Relaxed structures: amorphous C35B30N24Si11 at 2.765 g/cm³

A learned potential made each cell by melting and quenching, and DFT then relaxed it at 0 K.

A cell of the glass, at a fixed density (30 B, 35 C, 24 N and 11 Si atoms), relaxed in r2SCAN+rVV10:
100
Lattice="9.4153 0 0 0 9.4153 0 0 0 9.4153" pbc="T T T"
B 1.818 0.015 0.02
N 6.289 3.505 0.058
N 0.767 8.264 0.125
Si 7.68 4.486 0.21
N 5.732 8.127 0.325
B 5.028 9.383 0.314
C 1.625 5.703 0.507
B 4.108 5.675 0.501
C 1.602 2.528 0.561
C 2.782 4.975 0.591
B 3.001 3.37 0.691
C 7.417 6.168 1.018
B 6.015 6.916 1.046
B 7.694 0.799 1.056
C 1.914 1.071 1.074
C 8.734 6.537 1.237
Si 5.796 2.84 1.518
N 8.851 4.037 1.467
B 0.353 5.374 1.459
C 9.405 7.91 1.475
Si 3.734 0.87 1.619
B 0.409 2.914 1.564
N 6.529 1.303 1.711
N 4.827 6.203 1.668
C 4.012 2.734 1.816
B 8.219 8.845 1.889
B 1.223 0.878 2.397
N 0.29 1.952 2.619
C 0.965 7.896 2.6
N 6.392 3.833 2.751
N 4.373 0.003 2.99
Si 7.867 4.736 2.974
C 4.626 5.96 2.964
N 7.371 8.556 3.005
Si 6.09 0.312 3.05
C 0.644 5.476 3.055
C 3.905 3.314 3.219
C 1.491 9.011 3.19
C 1.239 6.738 3.389
B 3.726 4.857 3.633
B 5.39 3.825 3.781
B 5.588 6.549 4.031
B 3.893 8.569 4.026
C 7.182 6.125 4.206
B 7.258 7.661 4.167
Si 0.225 2.221 4.283
B 2.848 3.241 4.281
B 0.446 4.725 4.323
N 8.623 3.692 4.379
C 2.32 8.555 4.356
N 6.326 1.119 4.482
C 2.008 7.119 4.461
N 1.928 2.227 4.715
C 4.991 7.736 4.712
N 9.098 0.878 5.134
C 2.981 4.604 5.101
C 5.932 3.895 5.203
B 2.66 1.276 5.528
C 7.487 4.049 5.467
C 1.438 4.924 5.494
C 7.652 5.53 5.496
Si 7.491 0.609 5.606
Si 5.5 2.086 5.604
B 2.374 6.188 5.579
N 7.252 8.252 5.669
C 2.082 9.273 5.733
B 0.558 0.03 5.886
B 5.793 7.899 5.967
N 3.971 1.526 6.161
C 3.746 4.284 6.319
C 5.147 4.222 6.404
C 8.436 6.071 6.454
B 8.261 7.63 6.749
C 6.862 1.853 6.84
B 7.605 3.232 6.819
C 0.868 4.443 6.752
N 9.382 8.698 6.928
C 3.034 6.419 6.978
C 9.118 4.982 7.213
B 2.272 8.635 7.173
N 5.395 7.588 7.288
B 2.98 3.78 7.533
C 1.526 3.542 7.63
B 4.467 6.532 7.562
N 2.201 7.265 7.794
Si 3.887 1.364 7.889
C 8.294 3.994 7.97
N 2.561 0.22 8.218
B 6.682 1.261 8.222
N 7.665 7.828 8.17
Si 5.249 4.068 8.262
B 6.308 7.858 8.396
B 8.903 2.536 8.512
Si 8.837 9.009 8.488
N 5.368 0.771 8.558
C 0.961 2.751 8.618
N 3.793 3.055 8.57
N 4.924 5.711 8.72
C 8.101 1.231 9.019
B 1.573 7.014 9.052

A cell of the glass, at a fixed density (30 B, 35 C, 24 N and 11 Si atoms), relaxed in r2SCAN+rVV10:
100
Lattice="9.4153 0 0 0 9.4153 0 0 0 9.4153" pbc="T T T"
C 3.374 7.889 0.145
N 9.398 5.46 0.346
N 2.986 4.399 0.432
B 9.347 4.071 0.675
B 5.644 8.353 0.687
C 1.531 0.696 0.818
B 2.436 5.667 0.834
C 0.673 1.867 0.86
Si 4.538 3.862 0.963
B 5.337 1.402 1.083
N 0.271 8.013 1.058
C 7.887 0.568 1.197
B 6.227 5.952 1.169
C 4.319 7.605 1.21
C 8.843 1.484 1.563
Si 8.933 6.584 1.601
N 5.62 0.028 1.741
N 4.457 2.317 1.699
N 5.112 5.236 1.923
B 4.05 6.245 1.922
B 0.949 8.974 1.902
N 7.208 6.669 1.954
B 1.12 2.837 2.095
C 6.914 0.482 2.195
C 9.158 3.702 2.177
N 2.636 6.019 2.251
C 8.613 2.373 2.591
Si 4.343 8.713 2.944
N 2.137 2.908 3.07
N 0.151 6.074 3.105
Si 3.732 2.241 3.236
B 9.337 4.667 3.317
Si 1.701 6.848 3.499
C 1.023 8.779 3.5
C 7.092 0.834 3.567
Si 6.896 6.861 3.632
N 3.534 0.62 3.666
C 8.032 1.872 3.8
N 4.907 3.242 4.123
N 3.128 7.77 4.089
N 5.552 7.994 4.105
B 5.27 4.688 4.22
B 1.651 3.25 4.365
N 6.605 5.39 4.441
N 7.874 7.986 4.396
B 9.259 8.442 4.428
B 2.412 9.172 4.408
C 0.162 3.869 4.586
B 6.642 9.136 4.658
N 4.258 5.477 4.904
B 8.888 2.488 4.978
Si 4.331 7.166 5.146
C 4.997 2.729 5.432
N 1.596 6.074 5.443
C 2.5 3.079 5.638
Si 2.935 4.862 5.801
B 6.754 5.396 5.897
N 9.301 8.377 5.954
C 3.823 2.435 6.077
Si 0.369 4.829 6.096
B 7.807 8.008 6.102
C 2.209 9.187 6.148
N 0.081 1.998 6.223
C 6.26 2.734 6.189
C 6.751 9.318 6.246
Si 1.402 7.55 6.437
C 6.787 3.962 6.546
B 1.25 3.055 6.679
Si 0.487 0.424 6.784
B 6.847 1.401 6.843
N 3.941 7.406 6.833
C 7.387 6.606 6.872
B 3.424 8.854 7.116
C 8.546 5.497 7.286
B 3.755 1.65 7.383
N 3.262 5.04 7.488
C 7.808 4.13 7.632
B 5.866 9.141 7.573
B 3.506 6.414 7.798
C 4.504 0.396 7.882
C 1.64 2.98 8.233
C 1.226 7.108 8.237
C 7.333 1.615 8.329
C 2.525 1.831 8.317
B 8.404 2.792 8.256
C 6.776 6.952 8.271
B 0.118 5.99 8.416
N 9.209 9.314 8.36
B 2.675 4.151 8.456
B 6.547 4.477 8.589
C 6.511 8.321 8.776
C 3.419 9.115 8.755
B 7.855 0.263 8.996
B 0.402 8.227 9.009
C 0.368 2.875 9.136
C 6.4 5.888 9.068
C 2.482 6.842 9.121
C 2.438 0.707 9.173
B 6.13 2.109 9.183
N 5.692 3.484 9.155

A cell of the glass, at a fixed density (30 B, 35 C, 24 N and 11 Si atoms), relaxed in r2SCAN+rVV10:
100
Lattice="9.4153 0 0 0 9.4153 0 0 0 9.4153" pbc="T T T"
N 7.236 7.843 0.224
N 5.089 1.542 0.445
B 8.703 7.81 0.461
B 3.648 1.492 0.63
C 8.759 4.648 0.611
B 4.313 5.388 0.85
C 7.386 4.598 0.923
Si 5.629 7.888 0.912
Si 9.227 0.852 0.989
N 2.919 5.107 1.096
B 2.479 3.732 1.269
B 1.724 5.801 1.346
N 9.39 8.606 1.404
C 0.321 5.085 1.514
N 5.036 6.428 1.595
N 7.84 1.586 1.697
Si 6.174 1.311 1.871
C 3.153 0.952 2.024
N 0.646 1.708 2.216
C 1.724 7.052 2.218
C 7.12 4.249 2.278
C 0.932 8.155 2.293
C 5.465 9.08 2.256
C 4.111 0.236 2.732
C 2.753 3.178 2.676
B 8.783 2.087 2.777
C 9.401 4.909 2.822
B 1.943 1.524 2.882
C 5.844 3.734 2.864
B 5.264 6.116 2.91
C 8.218 4.195 3.16
C 4.824 4.598 3.168
C 5.746 2.356 3.293
C 3.651 3.816 3.552
B 2.064 6.414 3.626
B 5.924 8.481 3.622
B 0.828 8.53 3.725
N 6.054 7.015 3.805
B 2.022 3.874 3.908
C 0.984 5.149 3.902
C 8.548 3.088 4.121
B 4.12 0.2 4.269
N 9.072 9.129 4.378
C 1.747 1.336 4.555
B 5.332 1.729 4.611
N 3.126 6.784 4.569
B 6.934 6.198 4.681
C 5.618 0.041 4.781
B 0.426 3.709 4.92
B 0.231 0.88 4.985
N 8.33 6.489 4.981
C 1.793 2.77 5.086
B 3.36 3.456 5.113
B 0.093 5.583 5.197
Si 2.183 8.152 5.157
C 2.953 0.46 5.271
N 6.102 5.258 5.322
Si 4.548 6.081 5.336
B 8.075 2.669 5.568
Si 8.759 7.997 5.621
C 4.406 2.377 5.769
N 8.804 1.511 6.038
N 3.648 4.687 6.113
C 0.246 4.68 6.365
N 0.908 7.851 6.356
Si 5.628 8.773 6.445
C 3.607 1.221 6.53
B 1.795 2.781 6.602
N 7.381 3.43 6.61
B 6.503 4.7 6.602
N 4.893 7.221 6.579
B 4.597 3.612 6.712
N 7.578 8.563 6.901
B 2.557 5.082 7.031
C 1.408 4.092 7.16
C 2.448 1.714 7.439
B 8.474 4.623 7.418
C 4.547 0.456 7.509
Si 8.249 0.8 7.505
B 6.645 2.889 7.734
C 7.231 5.562 7.703
N 2.631 6.278 7.782
C 5.371 3.88 7.932
Si 1.395 7.458 7.957
Si 4.319 6.578 8.081
Si 7.711 7.187 8.097
B 1.53 0.657 8.196
N 6.874 1.559 8.153
B 3.702 8.925 8.413
B 5.492 1.242 8.529
C 1.04 3.876 8.54
N 2.251 8.853 8.494
N 0.099 0.838 8.651
N 9.326 7.204 8.73
C 9.195 4.295 8.754
C 2.712 2.123 8.901
C 5.042 5.051 8.915
B 6.574 5.047 9.069
N 4.455 7.922 9.101
C 1.943 3.141 9.401

A cell of the glass, at a fixed density (30 B, 35 C, 24 N and 11 Si atoms), relaxed in r2SCAN+rVV10:
100
Lattice="9.4153 0 0 0 9.4153 0 0 0 9.4153" pbc="T T T"
C 9.344 3.349 0.003
N 6.806 0.598 0.192
B 7.868 3.116 0.277
B 0.529 4.744 0.409
B 4.677 4.664 0.403
C 6.907 8.621 0.491
N 3.872 1.628 0.603
C 4.012 0.291 0.653
N 0.822 0.742 0.848
C 5.566 5.946 0.79
B 6.484 3.472 1.102
B 7.151 1.63 1.18
Si 4.315 7.259 1.197
N 3.66 4.194 1.385
C 1.064 7.601 1.431
Si 0.49 2.354 1.529
B 1.066 9.039 1.742
N 4.406 8.992 1.69
C 6.638 5.741 1.807
C 7.383 8.219 1.795
Si 3.734 2.64 2.006
C 0.74 4.981 1.968
N 6.977 4.433 2.11
C 7.363 6.849 2.254
Si 2.63 5.123 2.401
B 0.636 6.534 2.358
C 7.623 1.192 2.521
N 2.078 2.34 2.528
N 3.615 6.55 2.579
C 7.868 9.193 2.687
C 0.099 3.771 2.837
B 4.5 0.081 3.084
C 5.054 2.559 3.336
N 1.245 9.317 3.25
B 8.041 4.12 3.41
B 8.168 6.464 3.453
B 2.009 1.228 3.569
B 6.752 1.897 3.685
B 1.303 3.172 3.706
N 3.326 0.486 3.776
N 0.126 6.974 3.764
B 4.055 7.095 3.816
Si 9.183 8.677 3.921
B 2.488 8.76 3.986
C 5.628 9.017 4.02
C 2.474 4.466 4.117
N 7.283 3.142 4.372
C 4.792 3.405 4.418
C 8.002 5.389 4.444
C 5.425 7.692 4.375
C 6.222 0.733 4.661
C 1.372 2.047 4.853
C 3.512 3.9 4.903
B 6.156 3.981 4.921
C 3.022 7.63 4.889
B 0.046 5.83 4.973
C 1.513 5.147 5.052
C 6.73 5.365 5.37
B 2.278 6.499 5.55
N 9.295 9.074 5.558
B 6.168 6.877 5.662
Si 9.318 1.386 5.814
B 7.773 2.687 5.81
B 4.274 8.193 5.795
C 5.713 1.101 5.857
B 2.499 2.14 5.864
C 2.963 3.678 6.314
C 1.751 4.515 6.343
C 4.57 0.339 6.467
N 9.273 6.221 6.541
N 7.141 7.78 6.512
C 6.389 2.172 6.56
C 3.274 1.017 6.684
N 4.934 7.132 6.734
N 8.514 3.638 6.809
Si 7.818 5.19 6.831
Si 8.839 7.932 6.778
N 2.318 6.442 6.968
B 1.109 5.564 7.345
N 0.117 1.583 7.543
B 6.064 8.053 7.525
B 3.614 3.57 7.814
Si 3.805 6.352 7.771
C 5.141 9.336 7.817
C 6.109 2.487 7.918
B 9.162 2.917 7.881
C 2.782 0.69 7.998
N 0.473 8.337 8.132
N 6.9 5.234 8.341
N 4.103 4.775 8.407
Si 0.964 0.529 8.538
B 5.994 1.03 8.477
B 3.438 2.067 8.656
B 3.798 9.02 8.707
B 6.49 3.775 8.81
N 0.971 5.625 8.814
C 6.666 7.659 8.935
C 6.5 6.267 9.103
N 3.367 7.473 9.094
Si 1.357 7.244 9.172

A cell of the glass, at a fixed density (30 B, 35 C, 24 N and 11 Si atoms), relaxed in r2SCAN+rVV10:
100
Lattice="9.4153 0 0 0 9.4153 0 0 0 9.4153" pbc="T T T"
B 7.523 4.95 0.025
N 3.377 6.246 0.062
B 5.335 9.407 0.124
C 6.665 2.372 0.332
Si 2.554 0.616 0.433
B 3.235 7.639 0.726
N 0.311 1.986 0.756
B 1.677 2.686 0.833
B 3.104 4.984 0.781
B 0.26 7.911 0.855
C 1.734 4.329 0.988
N 6.886 6.093 0.985
C 1.728 8.456 1.135
N 4.207 4.155 1.234
C 0.493 4.491 1.195
C 8.608 4.498 1.409
N 7.322 2.074 1.633
B 8.778 1.497 1.689
N 2.769 1.974 1.728
Si 5.534 5.231 1.717
N 5.358 9.183 1.706
B 4.002 2.883 1.948
B 8.112 5.961 2.041
B 7.61 3.539 2.127
N 9.074 7.155 2.052
B 4.421 7.946 2.105
Si 6.017 1.081 2.63
C 1.654 8.478 2.754
C 5.06 6.568 2.868
C 9.055 0.64 2.97
C 6.652 4.345 2.991
B 2.244 1.53 3.117
C 4.907 2.456 3.114
Si 8.159 8.339 3.146
C 3.002 7.964 3.174
C 1.144 0.383 3.323
B 0.631 7.296 3.28
C 7.374 5.643 3.448
C 6.343 6.734 3.602
C 2.889 6.668 3.707
B 5.668 3.601 3.849
C 4.032 5.9 3.781
N 3.455 0.673 4.117
C 1.573 6.315 4.127
B 3.943 8.711 4.095
N 6.766 0.847 4.223
B 8.167 1.206 4.18
C 1.395 4.904 4.212
C 1.875 2.595 4.324
B 4.321 1.778 4.374
C 2.476 3.981 4.368
C 0.123 4.398 4.427
B 0.376 2.931 4.529
B 3.907 4.568 4.542
C 8.933 7.671 4.633
B 8.169 5.069 4.667
C 6.32 7.639 4.651
Si 1.909 0.824 5.051
N 8.74 2.124 5.063
C 5.026 8.138 5.15
C 5.147 3.832 5.291
B 0.66 6.942 5.385
B 7.645 7.857 5.415
B 6.041 1.023 5.594
C 4.722 2.453 5.707
N 7.556 4.71 6.037
B 4.499 6.925 6.103
C 5.269 9.176 6.27
N 2.286 0.015 6.513
Si 8.151 2.926 6.48
B 5.903 4.621 6.524
C 6.564 1.932 6.687
B 2.106 7.971 6.693
C 0.393 5.978 6.769
N 3.224 7.12 6.751
N 7.549 8.13 6.802
N 5.118 5.863 6.894
B 8.335 5.548 7.039
C 0.765 7.413 6.988
C 4.166 2.163 7.119
Si 3.817 0.329 7.239
B 1.087 4.602 7.25
B 6.27 8.561 7.313
N 9.068 0.905 7.544
N 0.129 3.459 7.461
N 2.532 4.353 7.553
Si 8.983 8.665 7.624
C 5.545 2.21 7.826
B 2.989 2.971 7.803
Si 3.576 5.806 7.777
C 6.019 3.629 7.901
N 7.772 5.814 8.303
Si 0.411 2.048 8.416
N 6.092 8.362 8.714
N 2.166 2.154 8.788
N 3.824 9.26 8.986
C 5.852 1.489 9.117
C 6.74 3.671 9.081
Si 7.27 7.22 9.119
N 8.735 8.137 9.274
